Relaxed structures: amorphous Sc0.6Ti0.4O1.24N0.31 on 4H-SiC

The learned potential PET-MAD made the insulator by melting and quenching. DFT then relaxed each cell, the stacks only partly.

A periodic stack with two interfaces, and hydrogen caps where the channel is cut (C120H24N14O59Sc24Si120Ti16), relaxed in r2SCAN:
377
Lattice="9.2284 5.328 0 -9.2284 5.328 0 0 0 43.2283" pbc="T T T"
Si -1.562 2.667 0.039
Si -9.211 5.319 0.009
Si 6.146 5.326 0.04
Si -4.595 7.997 0.022
C 0.002 1.778 0.624
C 3.085 1.787 0.637
C -7.671 4.437 0.615
C -4.627 4.428 0.593
C -1.546 4.443 0.635
C 1.528 4.432 0.619
C 7.691 4.442 0.636
C 4.595 4.456 0.616
C -3.058 7.087 0.607
C 0.012 7.088 0.573
C 3.072 7.097 0.619
C 6.131 7.101 0.629
Si 0.003 1.776 2.516
Si 3.076 1.778 2.519
Si -7.684 4.437 2.505
Si -4.618 4.436 2.5
Si -1.538 4.443 2.517
Si 1.537 4.438 2.509
Si 4.606 4.445 2.51
Si 7.691 4.439 2.516
Si -3.069 7.098 2.504
Si 0.002 7.099 2.491
Si 3.074 7.102 2.51
Si 6.146 7.103 2.522
C -1.538 0.888 3.142
C 1.538 0.888 3.142
C -6.152 3.552 3.142
C -3.076 3.552 3.142
C 0 3.552 3.142
C 3.076 3.552 3.142
C 6.152 3.552 3.142
C -4.614 6.216 3.142
C -1.538 6.216 3.142
C 1.538 6.216 3.142
C 4.614 6.216 3.142
C 0 8.88 3.142
Si -1.538 0.888 5.036
Si 1.538 0.888 5.036
Si -6.152 3.552 5.036
Si -3.076 3.552 5.036
Si 0 3.552 5.036
Si 3.076 3.552 5.036
Si 6.152 3.552 5.036
Si -4.614 6.216 5.036
Si -1.538 6.216 5.036
Si 1.538 6.216 5.036
Si 4.614 6.216 5.036
Si 0 8.88 5.036
C -3.076 1.776 5.666
C 0 1.776 5.666
C 3.076 1.776 5.666
C -7.69 4.44 5.666
C -4.614 4.44 5.666
C -1.538 4.44 5.666
C 1.538 4.44 5.666
C 4.614 4.44 5.666
C 7.69 4.44 5.666
C -3.076 7.104 5.666
C 0 7.104 5.666
C 3.076 7.104 5.666
Si -3.076 1.776 7.554
Si 0 1.776 7.554
Si 3.076 1.776 7.554
Si -7.69 4.44 7.554
Si -4.614 4.44 7.554
Si -1.538 4.44 7.554
Si 1.538 4.44 7.554
Si 4.614 4.44 7.554
Si 7.69 4.44 7.554
Si -3.076 7.104 7.554
Si 0 7.104 7.554
Si 3.076 7.104 7.554
C 0 0 8.178
C -4.614 2.664 8.178
C -1.538 2.664 8.178
C 1.538 2.664 8.178
C 4.614 2.664 8.178
C -6.152 5.328 8.178
C -3.076 5.328 8.178
C 0 5.328 8.178
C 3.076 5.328 8.178
C 6.152 5.328 8.178
C -1.538 7.992 8.178
C 1.538 7.992 8.178
Si 0 0 10.071
Si -4.614 2.664 10.071
Si -1.538 2.664 10.071
Si 1.538 2.664 10.071
Si 4.614 2.664 10.071
Si -6.152 5.328 10.071
Si -3.076 5.328 10.071
Si 0 5.328 10.071
Si 3.076 5.328 10.071
Si 6.152 5.328 10.071
Si -1.538 7.992 10.071
Si 1.538 7.992 10.071
C -3.076 1.776 10.702
C 0 1.776 10.702
C 3.076 1.776 10.702
C -7.69 4.44 10.702
C -4.614 4.44 10.702
C -1.538 4.44 10.702
C 1.538 4.44 10.702
C 4.614 4.44 10.702
C 7.69 4.44 10.702
C -3.076 7.104 10.702
C 0 7.104 10.702
C 3.076 7.104 10.702
H -3.076 1.776 11.772
H 0 1.776 11.772
H 3.076 1.776 11.772
H -7.69 4.44 11.772
H -4.614 4.44 11.772
H -1.538 4.44 11.772
H 1.538 4.44 11.772
H 4.614 4.44 11.772
H 7.69 4.44 11.772
H -3.076 7.104 11.772
H 0 7.104 11.772
H 3.076 7.104 11.772
H -3.076 1.776 15.632
H 0 1.776 15.632
H 3.076 1.776 15.632
H -7.69 4.44 15.632
H -4.614 4.44 15.632
H -1.538 4.44 15.632
H 1.538 4.44 15.632
H 4.614 4.44 15.632
H 7.69 4.44 15.632
H -3.076 7.104 15.632
H 0 7.104 15.632
H 3.076 7.104 15.632
C -3.076 1.776 16.702
C 0 1.776 16.702
C 3.076 1.776 16.702
C -7.69 4.44 16.702
C -4.614 4.44 16.702
C -1.538 4.44 16.702
C 1.538 4.44 16.702
C 4.614 4.44 16.702
C 7.69 4.44 16.702
C -3.076 7.104 16.702
C 0 7.104 16.702
C 3.076 7.104 16.702
Si 0 0 17.333
Si -4.614 2.664 17.333
Si -1.538 2.664 17.333
Si 1.538 2.664 17.333
Si 4.614 2.664 17.333
Si -6.152 5.328 17.333
Si -3.076 5.328 17.333
Si 0 5.328 17.333
Si 3.076 5.328 17.333
Si 6.152 5.328 17.333
Si -1.538 7.992 17.333
Si 1.538 7.992 17.333
C 0 0 19.227
C -4.614 2.664 19.227
C -1.538 2.664 19.227
C 1.538 2.664 19.227
C 4.614 2.664 19.227
C -6.152 5.328 19.227
C -3.076 5.328 19.227
C 0 5.328 19.227
C 3.076 5.328 19.227
C 6.152 5.328 19.227
C -1.538 7.992 19.227
C 1.538 7.992 19.227
Si -3.076 1.776 19.85
Si 0 1.776 19.85
Si 3.076 1.776 19.85
Si -7.69 4.44 19.85
Si -4.614 4.44 19.85
Si -1.538 4.44 19.85
Si 1.538 4.44 19.85
Si 4.614 4.44 19.85
Si 7.69 4.44 19.85
Si -3.076 7.104 19.85
Si 0 7.104 19.85
Si 3.076 7.104 19.85
C -3.076 1.776 21.738
C 0 1.776 21.738
C 3.076 1.776 21.738
C -7.69 4.44 21.738
C -4.614 4.44 21.738
C -1.538 4.44 21.738
C 1.538 4.44 21.738
C 4.614 4.44 21.738
C 7.69 4.44 21.738
C -3.076 7.104 21.738
C 0 7.104 21.738
C 3.076 7.104 21.738
Si -1.538 0.888 22.369
Si 1.538 0.888 22.369
Si -6.152 3.552 22.369
Si -3.076 3.552 22.369
Si 0 3.552 22.369
Si 3.076 3.552 22.369
Si 6.152 3.552 22.369
Si -4.614 6.216 22.369
Si -1.538 6.216 22.369
Si 1.538 6.216 22.369
Si 4.614 6.216 22.369
Si 0 8.88 22.369
C -1.538 0.888 24.262
C 1.538 0.888 24.262
C -6.152 3.552 24.262
C -3.076 3.552 24.262
C 0 3.552 24.262
C 3.076 3.552 24.262
C 6.152 3.552 24.262
C -4.614 6.216 24.262
C -1.538 6.216 24.262
C 1.538 6.216 24.262
C 4.614 6.216 24.262
C 0 8.88 24.262
Si -3.073 1.775 24.892
Si 0.004 1.779 24.919
Si -7.691 4.446 24.902
Si -4.617 4.434 24.876
Si -1.537 4.436 24.887
Si 1.536 4.436 24.899
Si 4.612 4.439 24.896
Si 7.694 4.442 24.897
Si -6.155 7.101 24.897
Si -3.074 7.101 24.892
Si -0.002 7.104 24.89
Si 3.073 7.102 24.889
C 0.011 1.787 26.843
C -4.622 4.415 26.753
C -1.538 4.433 26.763
C 1.53 4.434 26.796
C 4.603 4.436 26.788
C -7.686 4.461 26.814
C -6.151 7.095 26.793
C -3.073 7.098 26.778
C -0.003 7.112 26.776
C 3.063 7.1 26.786
C 6.16 7.097 26.781
C -1.524 9.772 26.789
Si -1.544 2.675 27.434
Si -6.117 5.323 27.395
Si -3.084 5.303 27.383
Si -0.016 5.334 27.403
Si 3.053 5.323 27.406
Si 6.157 5.31 27.409
Si -4.61 7.979 27.395
Si -1.543 7.998 27.399
Si 1.526 8.004 27.399
Si 4.615 7.963 27.363
Si -0.004 0.012 27.461
Si 1.569 2.673 27.473
O -4.61 7.915 29.021
O 4.586 7.886 29.047
O -1.547 8.017 29.044
O 1.439 8.103 29.035
O 0 0.052 29.134
O -1.561 2.696 29.094
O 1.743 2.75 29.121
N -3.146 5.104 29.075
O -5.996 5.269 29.084
N 6.167 5.316 29.131
N -0.08 5.353 29.126
O 3.014 5.358 29.067
Ti -4.45 4.133 30.076
Ti -1.564 4.684 30.128
Ti 4.67 5.795 30.07
Sc -1.561 0.995 30.276
Sc -7.617 4.498 30.261
Sc -0.005 7.255 30.262
Sc 1.405 4.435 30.363
Sc -3.113 8.151 30.426
Sc 3.212 1.93 30.513
O 4.541 4.253 31.148
O -1.638 6.348 31.164
O -0.342 3.786 31.283
O -5.738 3.811 31.404
O -3.108 3.972 31.436
O 1.425 6.212 31.391
O -4.309 6.732 31.409
O -7.169 5.978 31.484
N 5.521 6.571 31.559
O 0.575 8.747 31.634
O 2.307 3.316 31.936
O -2.278 9.336 31.868
O -0.777 0.994 32.108
Sc -3.018 5.758 32.611
Ti 5.498 4.992 32.667
Sc -4.318 2.779 32.937
Sc -0.692 2.794 32.964
Ti 1.381 6.991 33.041
Sc -6.507 4.98 33.088
Sc -0.618 9.795 33.063
Ti 2.533 3.459 33.672
O 2.741 8.048 33.691
O -4.513 4.767 33.75
O 4.35 3.886 33.899
O -0.179 7.646 33.895
O -1.271 4.994 34.011
O 1.969 5.498 33.995
O -2.428 2.629 34.139
O -8.247 5.093 34.14
O 4.727 6.39 34.097
O 0.809 2.794 34.3
O 6.894 4.998 34.27
O -6.13 6.843 34.295
N -3.015 7.032 34.276
Ti -1.348 6.66 34.938
Sc 5.853 3.503 35.349
Ti -4.426 6.019 35.328
Ti 6.11 6.551 35.438
Sc 3.041 6.715 35.449
Sc 1.521 1.112 35.474
Sc -1.566 3.919 35.701
O 4.709 7.558 36.325
N -3.15 5.101 36.41
O -1.731 2.061 36.525
O -6.012 4.831 36.461
O -4.512 7.562 36.462
O -1.596 7.643 36.538
O 5.701 5.097 36.599
O 1.582 7.769 36.624
O 2.815 5.031 36.737
O -0.063 5.151 36.733
O 1.155 2.656 36.903
O -8.518 5.422 37.16
Ti 1.873 9.308 37.526
Sc -4.413 3.866 37.562
Ti 1.382 4.272 37.592
Sc -0.383 1.621 37.845
Sc -0.129 6.983 37.859
Sc -3.276 6.811 38
Sc 4.375 4.677 38.081
O 0.37 8.73 38.866
O 3.127 8.705 38.906
O 5.728 3.384 38.967
N -4.792 5.917 39.035
O -1.571 6.184 38.98
O 2.727 3.627 39.085
O 1.463 5.947 39.142
O 0.029 3.371 39.281
O -3.207 3.485 39.277
O 4.405 6.238 39.298
O -1.363 1.024 39.442
Sc -1.628 4.606 40.195
Ti 2.728 6.906 40.18
Sc -5.805 7.236 40.221
Sc 6.053 7.004 40.26
Sc -4.796 4.45 40.411
Ti 1.538 4.319 40.546
Ti 6.142 3.564 40.739
Ti 0.144 8.926 40.678
Ti -0.211 1.758 40.784
N 2.786 5.436 41.45
N 1.606 8.013 41.432
N 1.547 2.649 41.463
O -0.042 5.111 41.538
N -9.124 5.327 41.51
O 4.539 7.882 41.536
N -4.477 8.069 41.545
N -1.469 8.177 41.459
N -1.61 2.621 41.55
O -3.085 5.146 41.565
O 6.109 5.292 41.592
O -6.052 5.529 41.572
Si 1.555 2.656 43.219
Si -3.079 5.303 43.204
Si -0.012 5.296 43.199
Si 3.038 5.339 43.184
Si -6.152 5.363 43.212
Si -1.522 7.996 43.197
Si 1.564 7.988 43.179
Si 4.589 7.967 43.211

A periodic stack with two interfaces, and hydrogen caps where the channel is cut (C120H24N14O59Sc24Si120Ti16), relaxed in r2SCAN:
377
Lattice="9.2284 5.328 0 -9.2284 5.328 0 0 0 43.5288" pbc="T T T"
Si -1.539 2.685 0.046
Si -6.137 5.315 0.022
Si 3.081 5.312 0.031
Si -4.61 7.953 0.028
Si 1.526 7.984 0.034
Si 4.602 7.97 0.026
Si -0.001 10.648 0.039
C 0.011 1.781 0.604
C -7.68 4.441 0.621
C -4.612 4.432 0.633
C 1.549 4.428 0.635
C 4.641 4.427 0.578
C -1.528 4.467 0.599
C -6.156 7.088 0.634
C -3.067 7.104 0.622
C 0.002 7.087 0.607
C 3.067 7.09 0.637
C 6.159 7.095 0.631
C -1.525 9.748 0.621
Si 0.003 1.778 2.512
Si -7.688 4.44 2.521
Si -4.611 4.44 2.518
Si 1.535 4.439 2.51
Si 4.622 4.437 2.5
Si -1.535 4.452 2.497
Si -6.155 7.101 2.521
Si -3.072 7.102 2.511
Si -0.002 7.095 2.496
Si 3.072 7.098 2.521
Si 6.154 7.1 2.514
Si -1.537 9.76 2.509
C -1.538 0.888 3.142
C 1.538 0.888 3.142
C -6.152 3.552 3.142
C -3.076 3.552 3.142
C 0 3.552 3.142
C 3.076 3.552 3.142
C 6.152 3.552 3.142
C -4.614 6.216 3.142
C -1.538 6.216 3.142
C 1.538 6.216 3.142
C 4.614 6.216 3.142
C 0 8.88 3.142
Si -1.538 0.888 5.036
Si 1.538 0.888 5.036
Si -6.152 3.552 5.036
Si -3.076 3.552 5.036
Si 0 3.552 5.036
Si 3.076 3.552 5.036
Si 6.152 3.552 5.036
Si -4.614 6.216 5.036
Si -1.538 6.216 5.036
Si 1.538 6.216 5.036
Si 4.614 6.216 5.036
Si 0 8.88 5.036
C -3.076 1.776 5.666
C 0 1.776 5.666
C 3.076 1.776 5.666
C -7.69 4.44 5.666
C -4.614 4.44 5.666
C -1.538 4.44 5.666
C 1.538 4.44 5.666
C 4.614 4.44 5.666
C 7.69 4.44 5.666
C -3.076 7.104 5.666
C 0 7.104 5.666
C 3.076 7.104 5.666
Si -3.076 1.776 7.554
Si 0 1.776 7.554
Si 3.076 1.776 7.554
Si -7.69 4.44 7.554
Si -4.614 4.44 7.554
Si -1.538 4.44 7.554
Si 1.538 4.44 7.554
Si 4.614 4.44 7.554
Si 7.69 4.44 7.554
Si -3.076 7.104 7.554
Si 0 7.104 7.554
Si 3.076 7.104 7.554
C 0 0 8.178
C -4.614 2.664 8.178
C -1.538 2.664 8.178
C 1.538 2.664 8.178
C 4.614 2.664 8.178
C -6.152 5.328 8.178
C -3.076 5.328 8.178
C 0 5.328 8.178
C 3.076 5.328 8.178
C 6.152 5.328 8.178
C -1.538 7.992 8.178
C 1.538 7.992 8.178
Si 0 0 10.071
Si -4.614 2.664 10.071
Si -1.538 2.664 10.071
Si 1.538 2.664 10.071
Si 4.614 2.664 10.071
Si -6.152 5.328 10.071
Si -3.076 5.328 10.071
Si 0 5.328 10.071
Si 3.076 5.328 10.071
Si 6.152 5.328 10.071
Si -1.538 7.992 10.071
Si 1.538 7.992 10.071
C -3.076 1.776 10.702
C 0 1.776 10.702
C 3.076 1.776 10.702
C -7.69 4.44 10.702
C -4.614 4.44 10.702
C -1.538 4.44 10.702
C 1.538 4.44 10.702
C 4.614 4.44 10.702
C 7.69 4.44 10.702
C -3.076 7.104 10.702
C 0 7.104 10.702
C 3.076 7.104 10.702
H -3.076 1.776 11.772
H 0 1.776 11.772
H 3.076 1.776 11.772
H -7.69 4.44 11.772
H -4.614 4.44 11.772
H -1.538 4.44 11.772
H 1.538 4.44 11.772
H 4.614 4.44 11.772
H 7.69 4.44 11.772
H -3.076 7.104 11.772
H 0 7.104 11.772
H 3.076 7.104 11.772
H -3.076 1.776 15.632
H 0 1.776 15.632
H 3.076 1.776 15.632
H -7.69 4.44 15.632
H -4.614 4.44 15.632
H -1.538 4.44 15.632
H 1.538 4.44 15.632
H 4.614 4.44 15.632
H 7.69 4.44 15.632
H -3.076 7.104 15.632
H 0 7.104 15.632
H 3.076 7.104 15.632
C -3.076 1.776 16.702
C 0 1.776 16.702
C 3.076 1.776 16.702
C -7.69 4.44 16.702
C -4.614 4.44 16.702
C -1.538 4.44 16.702
C 1.538 4.44 16.702
C 4.614 4.44 16.702
C 7.69 4.44 16.702
C -3.076 7.104 16.702
C 0 7.104 16.702
C 3.076 7.104 16.702
Si 0 0 17.333
Si -4.614 2.664 17.333
Si -1.538 2.664 17.333
Si 1.538 2.664 17.333
Si 4.614 2.664 17.333
Si -6.152 5.328 17.333
Si -3.076 5.328 17.333
Si 0 5.328 17.333
Si 3.076 5.328 17.333
Si 6.152 5.328 17.333
Si -1.538 7.992 17.333
Si 1.538 7.992 17.333
C 0 0 19.227
C -4.614 2.664 19.227
C -1.538 2.664 19.227
C 1.538 2.664 19.227
C 4.614 2.664 19.227
C -6.152 5.328 19.227
C -3.076 5.328 19.227
C 0 5.328 19.227
C 3.076 5.328 19.227
C 6.152 5.328 19.227
C -1.538 7.992 19.227
C 1.538 7.992 19.227
Si -3.076 1.776 19.85
Si 0 1.776 19.85
Si 3.076 1.776 19.85
Si -7.69 4.44 19.85
Si -4.614 4.44 19.85
Si -1.538 4.44 19.85
Si 1.538 4.44 19.85
Si 4.614 4.44 19.85
Si 7.69 4.44 19.85
Si -3.076 7.104 19.85
Si 0 7.104 19.85
Si 3.076 7.104 19.85
C -3.076 1.776 21.738
C 0 1.776 21.738
C 3.076 1.776 21.738
C -7.69 4.44 21.738
C -4.614 4.44 21.738
C -1.538 4.44 21.738
C 1.538 4.44 21.738
C 4.614 4.44 21.738
C 7.69 4.44 21.738
C -3.076 7.104 21.738
C 0 7.104 21.738
C 3.076 7.104 21.738
Si -1.538 0.888 22.369
Si 1.538 0.888 22.369
Si -6.152 3.552 22.369
Si -3.076 3.552 22.369
Si 0 3.552 22.369
Si 3.076 3.552 22.369
Si 6.152 3.552 22.369
Si -4.614 6.216 22.369
Si -1.538 6.216 22.369
Si 1.538 6.216 22.369
Si 4.614 6.216 22.369
Si 0 8.88 22.369
C -1.538 0.888 24.262
C 1.538 0.888 24.262
C -6.152 3.552 24.262
C -3.076 3.552 24.262
C 0 3.552 24.262
C 3.076 3.552 24.262
C 6.152 3.552 24.262
C -4.614 6.216 24.262
C -1.538 6.216 24.262
C 1.538 6.216 24.262
C 4.614 6.216 24.262
C 0 8.88 24.262
Si -3.079 1.779 24.913
Si -0.001 1.784 24.891
Si -4.614 4.44 24.884
Si -1.538 4.441 24.883
Si 1.54 4.444 24.904
Si 4.615 4.432 24.896
Si -6.155 7.1 24.89
Si -3.068 7.113 24.92
Si -0.008 7.102 24.89
Si 3.077 7.095 24.881
Si -1.536 9.763 24.892
Si 1.529 9.769 24.887
C -3.09 1.784 26.837
C -0.004 1.811 26.773
C 4.62 4.414 26.785
C -4.622 4.453 26.77
C -1.548 4.45 26.759
C 1.545 4.451 26.81
C -6.168 7.088 26.78
C -0.02 7.101 26.773
C 3.068 7.084 26.752
C -1.532 9.77 26.767
C 1.503 9.765 26.785
C -3.055 7.126 26.852
Si 1.52 7.961 27.322
Si -0.038 0.047 27.4
Si -1.539 2.697 27.421
Si 1.539 2.674 27.413
Si -6.185 5.305 27.36
Si -3.075 5.332 27.373
Si -0.011 5.333 27.413
Si 3.103 5.318 27.424
Si 6.167 5.301 27.385
Si -4.634 7.963 27.431
Si 4.56 8.009 27.426
Si -1.491 8.033 27.518
O -0.175 0.236 29.019
O -6.214 5.167 29.031
O 6.212 5.238 29.026
O -3.084 5.29 29.043
O 1.518 7.904 28.972
O 1.59 2.696 29.061
O -1.456 2.872 29.069
O 3.282 5.248 29.07
N -0.13 5.387 29.136
O -4.782 7.816 29.079
N 4.296 8.046 29.13
O -1.296 8.2 29.154
Ti -1.536 4.63 30.123
Ti 2.868 8.788 30.064
Sc -4.701 5.987 30.228
Sc 4.906 6.303 30.177
Sc 3.152 3.592 30.338
Sc 0.176 1.887 30.353
Sc 7.754 4.577 30.383
Ti 0.412 6.801 30.443
O -1.174 6.33 31.274
O -0.778 3.472 31.377
N 1.531 8.09 31.421
O 0.047 0.171 31.504
O 1.372 5.532 31.519
O 6.511 6.012 31.461
O -5.996 4.902 31.576
O -3.392 5.048 31.642
O 1.781 2.626 31.659
N 4.055 5.007 31.737
O -4.749 7.417 31.656
O 4.321 7.787 31.662
O -2.328 8.89 32.134
Sc -2.777 6.975 32.362
Sc 2.759 6.713 32.514
Sc 0.655 4.05 32.625
Ti 5.656 4.925 32.624
Sc 1.344 9.804 32.576
Ti -4.581 3.919 32.656
Sc 3.119 2.096 33.182
N 3.136 8.806 33.904
O 2.097 3.646 34.087
O -2.058 6.567 34.201
O 1.357 1.021 34.29
O 4.656 3.211 34.272
O 5.262 5.852 34.257
N 0.357 8.953 34.318
N -3.49 3.78 34.381
O -0.538 3.849 34.357
O -5.033 6.081 34.421
O 2.307 6.264 34.457
Ti -2.003 4.827 34.851
Sc 3.619 4.803 35.047
Ti 1.553 7.852 35.224
Ti -5.369 4.464 35.32
Sc -1.41 8.252 35.4
Ti -8.498 5.125 35.523
Sc 0.935 2.977 35.569
Sc 5.579 7.289 35.603
Ti -4.725 7.445 35.883
O 8.231 4.813 36.209
N 0.061 7.169 36.337
N 2.099 9.355 36.318
N 3.02 3.16 36.621
O -2.023 5.057 36.69
N -3.175 8.036 36.694
O -4.536 3.423 36.798
O 0.567 4.469 36.876
O 4.169 5.872 36.853
O 0.859 1.334 37.046
O -2.194 1.989 36.962
O -5.443 5.999 37.002
Ti -0.437 5.985 37.592
Sc 2.244 4.732 37.932
Sc 8.223 5.878 37.902
Ti 2.477 1.713 37.981
Sc -2.774 3.698 38.009
Sc -5.928 4.087 38.214
Ti -3.066 8.19 38.513
Ti 5.017 5.936 38.56
N 6.454 4.774 38.886
O -1.703 7.004 38.854
O 0.893 5.948 38.964
O -3.755 2.212 39.197
O 1.865 3.144 39.206
O -6.792 5.681 39.278
O -4.259 4.724 39.415
O -4.662 7.576 39.402
O 3.545 5.273 39.464
O 2.421 8.256 39.514
O -0.212 9.777 39.47
O -1.552 4.253 39.553
O -1.001 1.544 39.749
Sc -0.014 3.334 40.606
Ti 7.805 5.31 40.591
Sc 2.014 6.554 40.608
Sc 1.475 9.694 40.621
Ti -4.703 5.997 40.733
Sc -1.414 6.196 40.742
Sc -3.215 3.337 40.838
Sc 3.275 3.561 40.755
N 0.15 5.279 41.677
N -3.226 5.393 41.744
O -1.538 7.886 41.84
O 1.622 2.741 41.853
O -1.54 2.781 41.933
O -6.11 5.316 41.857
O 3.067 5.26 41.912
O 6.397 5.355 41.857
O -4.73 7.783 41.905
O 1.52 8.037 41.918
O 4.594 7.967 41.939
O 0.018 10.608 41.908
Si 0.048 5.318 43.415
Si 1.56 2.67 43.516
Si -3.091 5.34 43.515
Si 6.197 5.326 43.489
Si -1.526 7.974 43.472
